Relaxed structures from a DFT study of one Ag atom on free-standing monolayer 1H-TaS2 with one Ta vacancy

They can include metastable forms and reference structures, such as a clean host or a free molecule. Learned potentials proposed many of the starting structures, and made any amorphous part.

A slab (AgS32Ta15, net moment 0.7 μB), relaxed in rev-vdW-DF2:
48
Lattice="13.3021 0 0 -6.6511 11.52 0 0 0 17" pbc="T T F"
S 0 2.151 6.717
S 4.783 10.439 6.711
S 6.618 1.915 6.923
S 9.959 1.928 6.882
S -1.696 4.85 6.873
S 1.685 4.818 6.89
S 4.991 4.794 6.909
S 8.3 4.826 6.922
S 3.315 7.645 6.887
S -4.904 10.509 6.926
S 1.598 10.559 6.871
S 3.305 1.867 6.99
S -3.353 7.678 6.963
S -0.019 7.687 6.964
S 6.684 7.719 6.985
S -1.678 10.581 6.965
Ag 13.081 0.122 8.169
Ta -1.605 2.897 8.396
Ta 3.335 11.457 8.393
Ta 1.615 2.9 8.462
Ta 4.989 2.911 8.506
Ta 8.284 2.894 8.461
Ta -3.313 5.745 8.487
Ta 0.002 5.696 8.457
Ta 3.345 5.747 8.472
Ta 6.622 5.74 8.504
Ta -1.717 8.669 8.515
Ta 1.716 8.666 8.455
Ta 4.944 8.665 8.455
Ta 0.017 11.512 8.488
Ta -4.932 8.729 8.587
Ta -3.378 11.422 8.591
S 10.019 1.892 9.944
S 0.012 1.946 9.995
S 3.289 1.919 10.05
S -1.66 4.768 10.025
S 1.673 4.81 10.032
S 8.316 4.795 10.049
S 0.023 7.664 9.989
S 3.321 7.664 10.03
S 6.63 7.709 10.046
S 4.971 10.533 9.988
S 1.691 10.569 10.024
S 6.655 1.916 10.05
S 4.97 4.808 10.081
S -3.293 7.607 10.083
S -1.584 10.563 10.085
S -4.772 10.432 10.289

A slab (AgS32Ta15, net moment 0.8 μB), relaxed in rev-vdW-DF2:
48
Lattice="13.3021 0 0 -6.6511 11.52 0 0 0 17" pbc="T T F"
S 4.779 10.437 6.713
S 6.636 1.917 6.948
S 10.006 1.928 6.941
S 4.98 4.794 6.942
S 8.325 4.817 6.923
S 3.288 7.61 6.91
S 1.575 10.565 6.913
S 3.276 1.888 7.049
S -0.011 1.955 6.982
S -1.679 4.816 6.964
S 1.66 4.766 6.966
S -3.328 7.671 6.968
S -0.031 7.668 7.007
S 6.671 7.715 6.952
S -4.971 10.536 6.994
S -1.701 10.573 6.974
Ta 4.929 8.717 8.417
Ta 3.382 11.421 8.393
Ta -1.596 2.897 8.523
Ta 4.995 2.899 8.535
Ta 8.299 2.91 8.485
Ta 0.012 5.698 8.536
Ta 3.311 5.748 8.507
Ta 6.654 5.743 8.492
Ta 9.966 5.758 8.521
Ta -4.947 8.685 8.54
Ta -1.714 8.671 8.543
Ta 1.717 8.665 8.48
Ta -0.023 11.51 8.51
Ta 1.603 2.9 8.598
Ta -3.349 11.454 8.603
Ag 0.19 0.116 8.82
S 9.992 1.877 9.992
S 0.017 7.689 10.032
S 3.349 7.675 10.036
S 6.619 7.722 10.013
S 1.679 10.583 10.024
S 3.333 1.925 10.116
S 6.676 1.919 10.069
S -1.685 4.818 10.095
S 1.696 4.848 10.124
S 4.995 4.826 10.078
S 8.306 4.801 10.075
S -3.321 7.651 10.106
S 4.888 10.505 10.074
S -1.608 10.567 10.126
S -0.002 2.153 10.279
S -4.798 10.446 10.287

A slab (S32Ta15), relaxed in rev-vdW-DF2:
47
Lattice="13.3021 0 0 -6.6511 11.52 0 0 0 17" pbc="T T F"
S 0.009 2.071 6.701
S -4.835 10.475 6.668
S 3.344 1.932 6.777
S 1.708 4.871 6.828
S -1.579 10.568 6.829
S 6.676 1.901 6.874
S -1.68 4.792 6.862
S 4.985 4.835 6.865
S 8.299 4.799 6.876
S -3.339 7.673 6.856
S 0.026 7.692 6.937
S 9.992 1.877 6.995
S 3.372 7.71 6.952
S 6.619 7.731 6.978
S 1.713 10.588 6.96
S 5.057 10.607 7.049
Ta 1.559 2.85 8.274
Ta -3.418 11.436 8.266
Ta 4.983 2.892 8.389
Ta 0.006 5.679 8.417
Ta -3.32 5.768 8.399
Ta -1.723 8.678 8.414
Ta -1.561 2.85 8.488
Ta 8.276 2.9 8.472
Ta 6.635 5.743 8.467
Ta 3.313 5.754 8.461
Ta -4.963 8.747 8.473
Ta 1.722 8.67 8.497
Ta -0.014 11.504 8.462
Ta 4.957 8.754 8.568
Ta 3.422 11.429 8.581
S 3.255 1.877 9.836
S -0.039 7.656 9.947
S -5.021 10.552 9.948
S -0.034 1.901 9.957
S 6.604 1.916 10.007
S 9.968 1.944 10.036
S 1.642 4.723 9.962
S -1.703 4.816 9.982
S 4.966 4.768 10.012
S 8.328 4.819 10.016
S -3.341 7.652 9.979
S 6.667 7.682 10.032
S -1.748 10.577 9.954
S 3.284 7.603 10.067
S 1.569 10.562 10.068
S 4.733 10.412 10.332
